Relaxed structures from a DFT study of Cu on C's site in SiC (P63mc)

They can include metastable forms and reference structures, such as a clean host or a free molecule. Learned potentials proposed many of the starting structures, and made any amorphous part.

A periodic cell (C47CuSi48, charge -3), relaxed in r2SCAN:
96
Lattice="0 0 10.0772 9.2335 5.3309 0 0 10.6619 0" pbc="T T T"
Si 4.626 2.676 0.009
Si 0.001 5.311 0.003
Si 3.093 5.332 0.008
Si 6.173 5.341 0.003
Si 1.533 7.981 0.007
Si 4.607 8.009 0.008
Si 3.061 10.671 0.003
Si 6.141 10.664 0.008
Si 7.701 13.312 0.008
C 1.574 2.684 1.811
C 7.654 8.017 1.802
C 9.232 15.947 1.804
C 4.626 2.67 1.89
C 0 5.316 1.891
C 3.087 5.334 1.889
C 6.168 5.338 1.892
C 1.54 7.984 1.889
C 4.606 8 1.889
C 3.065 10.668 1.891
C 6.145 10.668 1.889
C 7.694 13.316 1.889
Si 9.226 7.105 2.384
Si 3.061 1.793 2.528
Si 1.546 4.417 2.528
Si 4.626 4.447 2.526
Si 3.077 7.106 2.532
Si 6.168 7.127 2.526
Si 1.515 9.773 2.527
Si 4.603 9.779 2.526
Si 7.683 9.752 2.527
Si 6.155 12.439 2.532
Si 9.232 12.424 2.526
Si 7.717 15.106 2.527
Cu 0.003 1.778 4.43
C 1.6 4.509 4.412
C 4.638 4.454 4.416
C 0.002 7.082 4.416
C 3.082 7.105 4.416
C 6.071 7.133 4.41
C 1.572 9.675 4.411
C 4.595 9.786 4.417
C 7.625 9.848 4.411
C 6.158 12.443 4.416
C 3.169 12.455 4.412
C 7.674 15.02 4.41
Si 3.109 5.351 5.031
Si 6.196 5.354 5.017
Si 1.546 7.951 5.032
Si 4.586 8.014 5.03
Si 9.232 10.621 5.017
Si 3.044 10.679 5.019
Si 6.122 10.688 5.032
Si 4.652 13.343 5.032
Si 7.695 13.292 5.03
Si 1.665 2.735 5.098
Si 7.579 8.074 5.089
Si 0.013 10.522 5.09
C 4.636 2.676 6.925
C 0 5.319 6.915
C 3.097 5.34 6.925
C 6.167 5.337 6.915
C 1.539 7.972 6.926
C 4.601 8.008 6.927
C 3.069 10.666 6.916
C 6.137 10.673 6.926
C 7.697 13.308 6.926
C 1.596 2.697 7.002
C 7.642 8.03 6.998
C 0.003 10.599 6.997
Si 1.528 0.896 7.536
Si 0.003 3.538 7.535
Si 7.712 6.229 7.531
Si 3.111 3.571 7.572
Si 1.546 6.202 7.552
Si 4.628 6.231 7.552
Si 0.004 8.851 7.572
Si 3.062 8.886 7.553
Si 6.129 8.903 7.572
Si 7.69 11.535 7.553
Si 4.607 11.564 7.553
Si 6.173 14.219 7.553
C 1.541 0.889 9.434
C 0.003 3.554 9.434
C 7.696 6.22 9.431
C 0.002 8.837 9.449
C 6.115 8.91 9.449
C 3.123 3.578 9.451
C 1.545 6.204 9.453
C 4.629 6.232 9.454
C 3.064 8.888 9.453
C 7.691 11.536 9.452
C 4.608 11.561 9.453
C 6.173 14.219 9.454
Si 1.56 2.676 10.046
Si 7.676 8.008 10.042
Si 0 10.639 10.043

A periodic cell (C47CuSi48, charge -1), relaxed in r2SCAN:
96
Lattice="0 0 10.0772 9.2335 5.3309 0 0 10.6619 0" pbc="T T T"
Si 4.631 2.673 0.01
Si 0.002 5.318 0.005
Si 3.094 5.337 0.008
Si 6.162 5.333 0.006
Si 1.538 7.984 0.008
Si 4.613 8.004 0.007
Si 3.068 10.667 0.001
Si 6.149 10.658 0.009
Si 7.7 13.31 0.003
C 1.592 2.696 1.787
C 7.662 8.007 1.816
C 9.225 15.927 1.785
C 0.001 5.318 1.894
C 3.089 5.34 1.889
C 6.162 5.331 1.894
C 1.54 7.989 1.896
C 4.617 7.999 1.891
C 3.065 10.668 1.894
C 6.154 10.654 1.895
C 4.63 13.327 1.894
C 7.694 13.309 1.885
Si 0.019 1.757 2.275
Si 3.066 1.797 2.514
Si 1.552 4.433 2.514
Si 4.62 4.444 2.522
Si 3.082 7.115 2.523
Si 6.169 7.113 2.521
Si 7.697 9.74 2.519
Si 1.506 9.782 2.51
Si 4.605 9.775 2.522
Si 6.157 12.425 2.523
Si 9.231 12.426 2.522
Si 7.7 15.091 2.509
Cu 0.112 1.749 4.359
C 3.117 1.8 4.411
C 4.608 4.448 4.415
C 1.599 4.558 4.406
C 6.117 7.107 4.42
C 3.082 7.158 4.413
C 7.699 9.729 4.421
C 1.484 9.804 4.413
C 4.591 9.782 4.416
C 6.15 12.394 4.413
C 9.222 12.427 4.416
C 7.61 14.994 4.403
Si 0.009 5.312 5.031
Si 6.143 5.321 5.03
Si 3.102 5.388 5.037
Si 1.519 8.001 5.037
Si 4.598 8.019 5.04
Si 6.139 10.64 5.04
Si 3.042 10.693 5.032
Si 4.632 13.327 5.037
Si 7.668 13.265 5.038
Si 1.688 2.845 5.137
Si 9.069 15.838 5.135
Si 7.616 7.962 5.155
C 0.001 5.323 6.921
C 3.093 5.349 6.925
C 6.154 5.329 6.922
C 1.536 7.988 6.923
C 4.61 8.006 6.929
C 3.069 10.667 6.919
C 6.147 10.656 6.927
C 4.634 13.33 6.924
C 7.691 13.304 6.926
C 1.598 2.708 7.013
C 7.665 8.002 7.005
C 9.216 15.944 6.994
Si 1.536 0.898 7.545
Si 0.012 3.552 7.562
Si 3.123 3.58 7.582
Si 1.545 6.212 7.556
Si 4.623 6.231 7.563
Si 7.686 6.208 7.574
Si 3.067 8.889 7.557
Si 6.132 8.896 7.583
Si 7.691 11.533 7.56
Si 4.612 11.557 7.556
Si 6.167 14.212 7.56
Si 9.231 14.175 7.577
C 0.004 3.556 9.444
C 3.131 3.582 9.449
C 7.69 6.213 9.449
C 0.003 8.838 9.441
C 6.131 8.899 9.45
C 1.541 11.55 9.433
C 1.546 6.209 9.455
C 4.628 6.231 9.456
C 3.071 8.886 9.455
C 7.693 11.535 9.454
C 4.615 11.556 9.456
C 6.173 14.215 9.456
Si 1.574 2.684 10.027
Si 7.681 8.003 10.045
Si -0.001 10.629 10.027

A periodic cell (C47CuSi48, charge -1, atomic moments summing to 1.1 μB), relaxed in r2SCAN:
96
Lattice="0 0 10.0772 9.2335 5.3309 0 0 10.6619 0" pbc="T T T"
Si 4.627 2.675 0.003
Si 0.001 5.321 0.002
Si 3.093 5.334 0.003
Si 6.168 5.336 0.005
Si 1.538 7.983 0.008
Si 4.61 8.006 0.009
Si 3.07 10.667 0.002
Si 6.144 10.666 0.009
Si 7.699 13.315 0.008
C 1.601 2.7 1.786
C 7.657 8.022 1.803
C 0.005 10.614 1.803
C 0.003 5.321 1.892
C 3.09 5.337 1.887
C 6.169 5.337 1.895
C 1.543 7.988 1.892
C 4.614 8.002 1.892
C 3.069 10.667 1.892
C 6.152 10.667 1.893
C 4.629 13.332 1.888
C 7.698 13.319 1.892
Si 0.024 1.789 2.271
Si 3.072 1.792 2.51
Si 1.551 4.429 2.51
Si 4.626 4.447 2.52
Si 0.002 7.098 2.522
Si 3.081 7.109 2.523
Si 6.17 7.123 2.517
Si 1.522 9.774 2.519
Si 4.609 9.779 2.522
Si 7.689 9.757 2.519
Si 6.158 12.439 2.522
Si 7.715 15.106 2.517
Cu 9.208 7.096 4.348
C 4.626 4.448 4.414
C 1.571 4.479 4.409
C 0 7.093 4.416
C 3.076 7.11 4.412
C 6.102 7.117 4.416
C 1.553 9.726 4.418
C 4.605 9.78 4.416
C 7.661 9.807 4.417
C 3.127 12.447 4.409
C 6.157 12.435 4.412
C 7.677 15.054 4.416
Si 0 5.313 5.03
Si 3.099 5.35 5.034
Si 6.17 5.338 5.032
Si 1.542 7.968 5.038
Si 4.588 8.007 5.037
Si 3.063 10.669 5.03
Si 6.133 10.678 5.038
Si 4.644 13.336 5.034
Si 7.69 13.296 5.037
Si 1.663 2.735 5.108
Si 7.552 8.071 5.148
Si 9.228 15.834 5.146
C 3.089 5.338 6.921
C 6.16 5.333 6.922
C 1.538 7.979 6.927
C 4.604 8.004 6.927
C 3.072 10.663 6.92
C 6.141 10.668 6.927
C 9.232 10.655 6.919
C 4.629 13.333 6.921
C 7.694 13.311 6.926
C 1.576 2.686 6.979
C 7.647 8.023 7.009
C 0 10.607 7.007
Si 0 3.553 7.555
Si 3.111 3.572 7.569
Si 1.544 6.207 7.557
Si 4.623 6.228 7.558
Si 7.696 6.219 7.56
Si 0.001 8.842 7.585
Si 3.066 8.884 7.559
Si 6.121 8.905 7.585
Si 1.54 11.549 7.555
Si 7.69 11.539 7.559
Si 4.61 11.559 7.557
Si 6.167 14.216 7.558
C 0.004 3.557 9.439
C 3.119 3.577 9.437
C 7.695 6.218 9.443
C 1.544 11.55 9.438
C 1.546 6.208 9.454
C 4.628 6.23 9.454
C 0.003 8.84 9.45
C 3.069 8.886 9.456
C 6.12 8.909 9.451
C 7.691 11.54 9.455
C 4.611 11.56 9.454
C 6.17 14.218 9.455
Si 1.569 2.682 10.026
Si 7.673 8.011 10.036
Si 0.002 10.634 10.036

A periodic cell (C47CuSi48, charge +1), relaxed in r2SCAN:
96
Lattice="0 0 10.0772 9.2335 5.3309 0 0 10.6619 0" pbc="T T T"
Si 6.159 5.332 0.01
Si 1.548 7.991 0.02
Si 4.614 8.004 0.01
Si 6.154 10.672 0.013
Si 7.696 13.319 0.017
C 1.659 2.742 1.752
C 7.694 8.022 1.847
C 0.013 0.008 1.869
C 0.008 5.335 1.888
C 6.169 5.34 1.9
C 3.106 5.357 1.873
C 1.55 8.008 1.906
C 4.632 8.009 1.894
C 3.08 10.67 1.891
C 6.166 10.668 1.899
C 4.647 13.34 1.874
C 7.708 13.336 1.899
Si 0.116 1.873 2.19
Si 4.627 4.45 2.512
Si 1.57 4.473 2.48
Si 7.704 4.452 2.522
Si 0.008 7.112 2.522
Si 3.092 7.126 2.517
Si 6.171 7.115 2.514
Si 1.535 9.791 2.528
Si 4.62 9.783 2.52
Si 7.705 9.772 2.522
Si 6.171 12.442 2.516
Si 3.111 12.455 2.48
Cu 9.167 6.982 4.289
C 4.609 4.439 4.407
C 1.558 4.489 4.38
C 3.066 7.129 4.409
C 6.102 7.092 4.414
C 7.697 9.738 4.424
C 1.507 9.791 4.43
C 4.599 9.771 4.415
C 3.115 12.434 4.38
C 6.155 12.406 4.408
C 9.224 12.425 4.417
C 7.64 15.039 4.42
Si 1.685 2.763 5.011
Si 0 5.32 5.041
Si 6.135 5.317 5.047
Si 3.092 5.359 5.03
Si 4.579 8.008 5.049
Si 6.133 10.647 5.049
Si 3.065 10.668 5.042
Si 4.643 13.325 5.03
Si 1.519 7.981 5.054
Si 7.678 13.273 5.052
Si 7.494 8.03 5.197
Si 9.144 15.734 5.246
C 1.522 2.655 6.884
C 3.077 5.338 6.908
C 6.15 5.326 6.929
C 1.531 7.987 6.937
C 4.604 7.998 6.933
C 3.072 10.66 6.923
C 6.146 10.656 6.931
C 9.231 10.657 6.922
C 4.623 13.32 6.908
C 7.69 13.309 6.938
C 7.653 8.002 7.022
C 9.218 15.932 7.057
Si 3.101 3.566 7.52
Si 9.228 8.891 7.55
Si 1.54 6.211 7.561
Si 4.615 6.222 7.562
Si 7.675 6.205 7.595
Si 3.066 8.883 7.567
Si 6.115 8.902 7.6
Si 1.54 11.539 7.553
Si 7.688 11.536 7.568
Si 4.611 11.551 7.559
Si 6.157 14.209 7.564
Si 9.229 14.157 7.623
C 1.548 0.899 9.438
C 0.013 3.56 9.434
C 3.119 3.579 9.392
C 1.547 6.22 9.454
C 4.63 6.232 9.453
C 7.691 6.22 9.47
C 0.006 8.858 9.491
C 3.076 8.889 9.46
C 6.138 8.904 9.47
C 7.697 11.546 9.459
C 4.619 11.556 9.453
C 6.172 14.22 9.454
Si 1.59 2.698 9.986
Si 7.688 8.01 10.039
Si 4.631 2.673 10.061
Si 0.006 5.333 10.074
Si 3.094 5.342 10.061
Si 0.004 10.655 10.051
Si 3.079 10.667 10.075

A periodic cell (C47CuSi48, charge +1, atomic moments summing to 1.1 μB), relaxed in r2SCAN:
96
Lattice="0 0 10.0772 9.2335 5.3309 0 0 10.6619 0" pbc="T T T"
Si 0.003 5.329 0
Si 3.09 5.34 0.006
Si 6.157 5.33 0.002
Si 1.541 7.988 0.005
Si 4.61 8.002 0.001
Si 6.15 10.665 0.002
Si 4.63 13.331 0.006
Si 7.694 13.315 0.004
C 1.574 2.69 1.825
C 7.655 8.015 1.823
C 9.225 15.953 1.826
C 0.002 5.325 1.891
C 3.085 5.34 1.889
C 6.158 5.332 1.892
C 1.537 7.995 1.892
C 4.613 8.002 1.886
C 3.07 10.667 1.892
C 6.153 10.659 1.889
C 4.625 13.329 1.891
C 7.694 13.318 1.888
Si 9.225 7.112 2.216
Si 3.081 1.786 2.506
Si 1.549 4.449 2.508
Si 4.617 4.444 2.518
Si 3.078 7.116 2.515
Si 6.148 7.109 2.506
Si 1.526 9.775 2.504
Si 4.61 9.776 2.516
Si 7.692 9.767 2.504
Si 6.156 12.431 2.515
Si 9.231 12.434 2.518
Si 7.689 15.092 2.508
Cu 0.097 1.758 4.353
C 4.616 4.445 4.414
C 1.578 4.512 4.407
C 3.078 7.138 4.408
C 6.115 7.101 4.408
C 1.517 9.787 4.41
C 4.603 9.777 4.413
C 7.699 9.755 4.409
C 3.12 12.447 4.408
C 6.159 12.411 4.408
C 9.228 12.43 4.414
C 7.645 15.038 4.409
Si 0.007 5.326 5.042
Si 6.144 5.321 5.043
Si 3.106 5.374 5.042
Si 1.53 7.98 5.044
Si 4.587 8.015 5.042
Si 3.068 10.674 5.042
Si 6.135 10.658 5.043
Si 4.65 13.332 5.042
Si 7.68 13.276 5.043
Si 7.532 8.038 5.129
Si 1.761 2.827 5.152
Si 9.155 15.771 5.154
C 0.003 5.328 6.923
C 3.091 5.342 6.927
C 6.155 5.329 6.925
C 1.539 7.99 6.926
C 4.611 8.003 6.925
C 3.075 10.665 6.922
C 6.151 10.66 6.924
C 4.63 13.33 6.926
C 7.695 13.312 6.927
C 1.58 2.692 6.992
C 7.68 7.999 6.969
C 9.225 15.959 6.986
Si 0.008 3.564 7.56
Si 3.123 3.579 7.588
Si 1.547 6.214 7.562
Si 4.623 6.229 7.564
Si 7.682 6.209 7.569
Si 0 8.841 7.586
Si 3.071 8.888 7.561
Si 6.129 8.9 7.574
Si 1.548 11.549 7.557
Si 7.694 11.539 7.563
Si 4.616 11.556 7.561
Si 6.166 14.212 7.564
C 1.54 0.89 9.442
C 0.003 3.556 9.443
C 7.691 6.217 9.447
C 6.135 8.898 9.445
C 3.113 3.574 9.457
C 1.545 6.215 9.455
C 4.625 6.228 9.455
C 0.001 8.854 9.454
C 3.072 8.888 9.454
C 7.695 11.541 9.454
C 4.616 11.556 9.454
C 6.167 14.216 9.455
Si 1.565 2.682 10.028
Si 7.674 8.008 10.027
Si 9.232 15.967 10.029
Si 3.075 10.665 10.076

A periodic cell (C47CuSi48, charge +3), relaxed in r2SCAN:
96
Lattice="0 0 10.0772 9.2335 5.3309 0 0 10.6619 0" pbc="T T T"
Si 0.001 5.348 0
Si 6.142 5.323 0.001
Si 3.093 10.654 0
C 1.548 2.671 1.908
C 4.619 2.668 1.878
C -0.001 5.335 1.886
C 3.081 5.332 1.878
C 6.152 5.328 1.886
C 1.538 7.994 1.877
C 4.615 7.998 1.877
C 7.684 8.001 1.909
C 0 10.65 1.908
C 3.082 10.66 1.885
C 6.153 10.662 1.876
C 7.695 13.324 1.878
Si 9.232 7.107 2.317
Si 4.612 4.441 2.509
Si 1.542 4.469 2.498
Si 3.076 7.109 2.501
Si 6.128 7.098 2.498
Si 1.559 9.755 2.498
Si 4.619 9.771 2.509
Si 7.688 9.8 2.498
Si 3.102 12.429 2.498
Si 6.155 12.437 2.501
Si 9.232 12.442 2.509
Si 7.673 15.086 2.499
C 4.62 4.445 4.408
C 1.552 4.483 4.391
C -0.001 7.104 4.408
C 3.077 7.112 4.399
C 6.113 7.098 4.392
C 1.568 9.744 4.391
C 4.613 9.775 4.408
C 7.683 9.814 4.391
C 3.119 12.43 4.391
C 6.157 12.435 4.399
C 7.666 15.072 4.393
Si 1.787 2.809 5.045
Si 0 5.34 5.043
Si 6.149 5.326 5.044
Si 3.108 5.358 5.038
Si 1.546 7.958 5.039
Si 4.577 8.01 5.037
Si 7.448 8.138 5.042
Si 0 10.378 5.043
Si 3.087 10.658 5.042
Si 6.125 10.688 5.039
Si 4.654 13.34 5.039
Si 7.686 13.285 5.038
Cu 0.002 1.778 5.747
C 0 0.004 6.934
C 1.536 2.664 6.933
C 0.001 5.344 6.921
C 3.078 5.334 6.92
C 6.145 5.324 6.922
C 1.542 7.997 6.92
C 4.615 7.994 6.919
C 7.698 7.993 6.935
C 3.089 10.656 6.92
C 6.158 10.664 6.92
C 4.62 13.325 6.92
C 7.692 13.326 6.92
Si 0.001 3.617 7.598
Si 3.113 3.574 7.566
Si 1.545 6.224 7.563
Si 4.612 6.222 7.563
Si 7.641 6.188 7.599
Si 0.001 8.848 7.565
Si 3.081 8.88 7.562
Si 6.125 8.903 7.564
Si 1.594 11.519 7.598
Si 4.624 11.551 7.562
Si 7.692 11.554 7.562
Si 6.156 14.21 7.563
C 6.157 3.554 9.449
C 1.54 6.22 9.448
C 4.618 6.219 9.449
C 3.079 8.886 9.448
C 4.618 11.551 9.448
C 7.697 11.55 9.448
C 0.001 3.558 9.466
C 3.078 3.554 9.452
C 7.693 6.218 9.466
C 0.001 8.886 9.451
C 6.158 8.884 9.451
C 1.544 11.549 9.466
Si 1.544 2.669 10.058
Si 3.078 5.339 10.071
Si 1.546 7.993 10.07
Si 4.611 7.993 10.07
Si 7.689 7.999 10.058
Si 0 10.655 10.058
Si 6.156 10.669 10.07
Si 4.624 13.324 10.071
Si 7.689 13.324 10.071

A periodic cell (C47CuSi48, charge -2, atomic moments summing to 0.6 μB), relaxed in r2SCAN:
96
Lattice="0 0 10.0772 9.2335 5.3309 0 0 10.6619 0" pbc="T T T"
Si 4.63 2.676 0.009
Si 0.002 5.315 0.003
Si 3.095 5.335 0.009
Si 6.169 5.337 0.005
Si 1.536 7.984 0.007
Si 4.61 8.008 0.006
Si 3.066 10.67 0.003
Si 6.145 10.663 0.008
Si 7.702 13.313 0.006
C 1.586 2.692 1.797
C 7.653 8.017 1.803
C 9.231 15.941 1.799
C 0.001 5.316 1.893
C 3.088 5.339 1.89
C 6.166 5.336 1.893
C 1.539 7.987 1.892
C 4.61 8.001 1.888
C 3.066 10.668 1.893
C 6.149 10.663 1.891
C 4.629 13.33 1.891
C 7.695 13.315 1.888
Si 0.003 1.774 2.321
Si 3.067 1.795 2.522
Si 1.55 4.424 2.523
Si 4.624 4.446 2.525
Si 3.077 7.111 2.528
Si 6.165 7.121 2.522
Si 7.687 9.747 2.522
Si 1.513 9.778 2.521
Si 4.605 9.777 2.524
Si 6.157 12.434 2.528
Si 9.232 12.426 2.524
Si 7.711 15.102 2.521
Cu 0.041 1.792 4.383
C 4.626 4.448 4.416
C 1.596 4.522 4.411
C 3.075 7.126 4.415
C 6.074 7.117 4.413
C 1.531 9.736 4.415
C 4.596 9.782 4.417
C 7.659 9.786 4.417
C 6.162 12.422 4.415
C 9.23 12.419 4.416
C 3.161 12.453 4.411
C 7.653 15.017 4.41
Si 0.004 5.298 5.024
Si 6.17 5.338 5.023
Si 3.103 5.363 5.034
Si 1.533 7.976 5.033
Si 4.583 8.014 5.034
Si 3.048 10.682 5.024
Si 6.134 10.666 5.034
Si 4.65 13.333 5.034
Si 7.687 13.283 5.034
Si 1.693 2.768 5.116
Si 7.571 8.01 5.116
Si 9.171 15.867 5.111
C 0.002 5.321 6.918
C 3.096 5.344 6.925
C 6.161 5.333 6.919
C 1.538 7.981 6.924
C 4.605 8.007 6.927
C 3.07 10.667 6.917
C 6.143 10.666 6.925
C 4.637 13.334 6.925
C 7.697 13.309 6.926
C 1.599 2.701 7.009
C 7.65 8.017 6.996
C 9.229 15.94 6.994
Si 1.533 0.898 7.543
Si 0.007 3.544 7.545
Si 3.117 3.575 7.576
Si 1.547 6.208 7.554
Si 4.626 6.231 7.556
Si 7.7 6.22 7.55
Si 0.003 8.85 7.575
Si 3.065 8.889 7.555
Si 6.13 8.902 7.577
Si 7.692 11.535 7.555
Si 4.611 11.561 7.554
Si 6.171 14.216 7.556
C 1.542 0.889 9.435
C 0.004 3.555 9.437
C 3.129 3.582 9.45
C 7.694 6.217 9.439
C 0.003 8.84 9.445
C 6.122 8.907 9.447
C 1.547 6.208 9.454
C 4.63 6.232 9.454
C 3.067 8.888 9.453
C 7.693 11.537 9.453
C 4.612 11.56 9.454
C 6.174 14.218 9.454
Si 1.569 2.682 10.035
Si 7.677 8.007 10.04
Si 0.002 10.637 10.037

A periodic cell (C47CuSi48, atomic moments summing to 0.6 μB), relaxed in r2SCAN:
96
Lattice="0 0 10.0772 9.2335 5.3309 0 0 10.6619 0" pbc="T T T"
Si 0.002 5.323 0
Si 6.16 5.333 0.009
Si 1.54 7.988 0.015
Si 4.611 8.005 0.005
Si 3.072 10.668 0
Si 6.15 10.663 0.008
Si 7.697 13.314 0.013
C 1.616 2.717 1.772
C 7.664 8.021 1.814
C 0 10.64 1.828
C 0.003 5.324 1.891
C 3.094 5.348 1.884
C 6.165 5.336 1.897
C 1.54 8.001 1.902
C 4.618 8.006 1.889
C 3.07 10.671 1.894
C 6.156 10.662 1.895
C 4.636 13.334 1.885
C 7.7 13.324 1.895
Si 0.047 1.831 2.245
Si 3.086 1.797 2.498
Si 1.56 4.449 2.499
Si 4.623 4.448 2.518
Si 0 7.102 2.522
Si 3.081 7.121 2.519
Si 6.164 7.116 2.512
Si 1.517 9.791 2.518
Si 4.61 9.779 2.52
Si 7.696 9.754 2.515
Si 6.163 12.434 2.519
Si 7.703 15.106 2.52
Cu 0.051 1.705 4.335
C 4.61 4.441 4.413
C 1.579 4.508 4.398
C 3.066 7.139 4.411
C 6.094 7.095 4.413
C 7.698 9.724 4.42
C 1.492 9.804 4.425
C 4.595 9.773 4.416
C 3.134 12.447 4.399
C 6.161 12.4 4.411
C 9.224 12.422 4.418
C 7.633 15.022 4.42
Si 0.005 5.31 5.035
Si 6.138 5.317 5.039
Si 3.095 5.37 5.035
Si 1.516 7.99 5.046
Si 4.581 8.01 5.042
Si 6.138 10.641 5.042
Si 3.057 10.68 5.038
Si 4.649 13.323 5.035
Si 7.677 13.271 5.045
Si 1.712 2.788 5.087
Si 7.549 7.974 5.152
Si 9.112 15.797 5.207
C 0 5.323 6.92
C 3.086 5.341 6.918
C 6.152 5.326 6.927
C 1.533 7.987 6.931
C 4.605 8.001 6.928
C 3.07 10.663 6.921
C 6.147 10.655 6.926
C 4.63 13.325 6.918
C 7.692 13.305 6.933
C 1.57 2.684 6.959
C 7.662 7.998 6.995
C 9.217 15.933 7.034
Si 0.004 3.555 7.553
Si 3.114 3.573 7.561
Si 1.543 6.21 7.559
Si 4.619 6.226 7.562
Si 7.681 6.206 7.585
Si 3.067 8.885 7.562
Si 6.125 8.896 7.582
Si 1.539 11.547 7.554
Si 7.69 11.533 7.563
Si 4.613 11.552 7.558
Si 6.164 14.209 7.564
Si 9.23 14.164 7.606
C 1.543 0.893 9.438
C 0.006 3.555 9.435
C 3.123 3.579 9.427
C 6.13 8.901 9.448
C 1.545 6.214 9.456
C 4.627 6.23 9.455
C 7.689 6.218 9.458
C 0.002 8.847 9.469
C 3.07 8.888 9.457
C 7.694 11.54 9.457
C 4.616 11.556 9.454
C 6.172 14.217 9.457
Si 1.579 2.69 10.012
Si 7.676 8.009 10.036
Si 0 10.642 10.044
Si 4.631 2.673 10.076
Si 3.092 5.339 10.076

A periodic cell (C47CuSi48, atomic moments summing to 1.7 μB), relaxed in r2SCAN:
96
Lattice="0 0 10.0772 9.2335 5.3309 0 0 10.6619 0" pbc="T T T"
Si 3.088 5.334 0.005
Si 6.162 5.333 0.001
Si 1.538 7.982 0.005
Si 4.608 8 0.005
Si 3.072 10.662 0.002
Si 6.144 10.666 0.005
Si 9.232 10.654 0.002
Si 4.626 13.332 0.005
Si 7.695 13.315 0.005
C 1.569 2.681 1.831
C 7.662 8.012 1.831
C -0.001 10.622 1.831
C 3.084 5.332 1.889
C 6.162 5.333 1.893
C 1.538 7.985 1.888
C 4.608 7.998 1.889
C 3.07 10.663 1.892
C 6.147 10.664 1.888
C 9.232 10.652 1.893
C 4.622 13.329 1.889
C 7.694 13.316 1.889
Si 9.23 7.105 2.297
Si 3.079 1.782 2.514
Si 1.545 4.438 2.514
Si 4.621 4.443 2.52
Si 3.076 7.105 2.521
Si 6.15 7.114 2.514
Si 1.532 9.763 2.514
Si 4.609 9.774 2.521
Si 7.683 9.77 2.514
Si 6.153 12.436 2.521
Si 9.232 12.429 2.521
Si 7.698 15.094 2.514
C 4.626 4.446 4.414
C 1.575 4.491 4.41
C 0 7.095 4.415
C 3.077 7.108 4.411
C 6.094 7.114 4.41
Cu 9.232 7.105 4.418
C 1.565 9.714 4.41
C 4.607 9.777 4.415
C 7.657 9.823 4.41
C 3.139 12.442 4.41
C 6.157 12.435 4.411
C 7.67 15.046 4.411
Si 0 5.321 5.035
Si 6.164 5.334 5.035
Si 3.106 5.354 5.039
Si 1.546 7.957 5.04
Si 4.58 8.007 5.039
Si 3.071 10.664 5.035
Si 6.127 10.685 5.04
Si 4.652 13.337 5.039
Si 7.687 13.288 5.038
Si 1.721 2.768 5.115
Si 7.513 8.102 5.115
Si 0.002 10.449 5.116
C 0 5.325 6.921
C 3.09 5.335 6.926
C 6.159 5.331 6.921
C 1.538 7.981 6.927
C 4.606 8.002 6.927
C 3.074 10.662 6.921
C 6.143 10.667 6.927
C 4.628 13.332 6.926
C 7.695 13.312 6.926
C 1.574 2.684 6.978
C 7.661 8.015 6.98
C 0.001 10.62 6.979
Si 0.002 3.556 7.553
Si 3.111 3.571 7.58
Si 1.544 6.208 7.56
Si 4.623 6.227 7.56
Si 7.692 6.216 7.552
Si 0.001 8.846 7.58
Si 3.068 8.883 7.56
Si 6.125 8.902 7.58
Si 1.544 11.547 7.553
Si 7.691 11.539 7.561
Si 4.611 11.557 7.56
Si 6.167 14.215 7.56
C 0.001 3.553 9.443
C 7.697 6.219 9.442
C 1.54 11.548 9.443
C 3.106 3.568 9.454
C 1.543 6.207 9.454
C 4.624 6.225 9.455
C 0.001 8.851 9.454
C 3.069 8.884 9.455
C 6.129 8.9 9.454
C 7.691 11.54 9.455
C 4.61 11.557 9.454
C 6.166 14.217 9.455
Si 1.558 2.675 10.037
Si 7.674 8.007 10.039
Si 0 10.636 10.039

A periodic cell (C47CuSi48, charge +2, atomic moments summing to 0.5 μB), relaxed in r2SCAN:
96
Lattice="0 0 10.0772 9.2335 5.3309 0 0 10.6619 0" pbc="T T T"
Si 0.003 5.334 0
Si 6.156 5.33 0.003
Si 1.546 7.986 0.008
Si 4.609 7.999 0.007
Si 3.082 10.662 0
Si 6.151 10.672 0.007
Si 7.693 13.318 0.008
C 1.607 2.705 1.805
C 7.668 8.02 1.836
C 0.007 10.629 1.841
C 0.003 5.331 1.892
C 3.09 5.338 1.886
C 6.163 5.335 1.896
C 1.544 7.996 1.894
C 4.62 8.001 1.893
C 3.079 10.664 1.892
C 6.157 10.665 1.893
C 4.629 13.333 1.886
C 7.7 13.327 1.894
Si 0.038 1.803 2.133
Si 4.621 4.445 2.514
Si 1.55 4.455 2.494
Si 0.003 7.108 2.517
Si 3.082 7.112 2.51
Si 6.156 7.111 2.504
Si 1.543 9.771 2.506
Si 4.618 9.776 2.516
Si 7.694 9.779 2.505
Si 3.094 12.442 2.493
Si 6.161 12.44 2.51
Si 7.697 15.103 2.506
Cu 9.165 7.056 4.289
C 4.62 4.444 4.41
C 1.541 4.456 4.397
C 3.077 7.113 4.405
C 6.14 7.102 4.41
C 1.548 9.767 4.41
C 4.612 9.774 4.413
C 7.694 9.783 4.41
C 3.09 12.431 4.397
C 6.157 12.432 4.405
C 9.232 12.433 4.414
C 7.681 15.09 4.411
Si 0.001 5.335 5.049
Si 3.099 5.346 5.042
Si 4.585 8.01 5.047
Si 3.083 10.659 5.049
Si 6.128 10.677 5.049
Si 4.639 13.337 5.042
Si 7.69 13.29 5.048
Si 1.724 2.772 5.124
Si 6.148 5.325 5.053
Si 1.539 7.964 5.05
Si 7.461 8.125 5.19
Si 9.228 15.718 5.199
C 0 5.332 6.926
C 3.08 5.335 6.919
C 6.153 5.328 6.929
C 1.54 7.989 6.929
C 4.609 7.997 6.927
C 3.079 10.66 6.925
C 6.151 10.665 6.928
C 4.623 13.325 6.919
C 7.692 13.318 6.928
C 1.543 2.666 6.951
C 7.671 8.007 7
C 9.232 15.962 7.006
Si 0 3.573 7.567
Si 3.115 3.574 7.564
Si 1.543 6.214 7.566
Si 4.618 6.224 7.566
Si 7.676 6.207 7.579
Si 0 8.832 7.596
Si 3.073 8.883 7.567
Si 6.113 8.909 7.592
Si 1.556 11.538 7.568
Si 7.691 11.544 7.568
Si 4.615 11.554 7.565
Si 6.161 14.212 7.566
C 0.006 3.559 9.445
C 3.11 3.572 9.433
C 1.547 11.552 9.446
C 1.545 6.215 9.455
C 4.625 6.227 9.455
C 7.694 6.219 9.454
C 0.004 8.855 9.463
C 3.075 8.886 9.457
C 6.132 8.902 9.459
C 7.695 11.545 9.457
C 4.616 11.557 9.455
C 6.167 14.218 9.456
Si 1.573 2.685 10.009
Si 7.676 8.011 10.025
Si 0.004 10.639 10.027
Si 3.088 5.34 10.075
Si 4.63 13.331 10.075
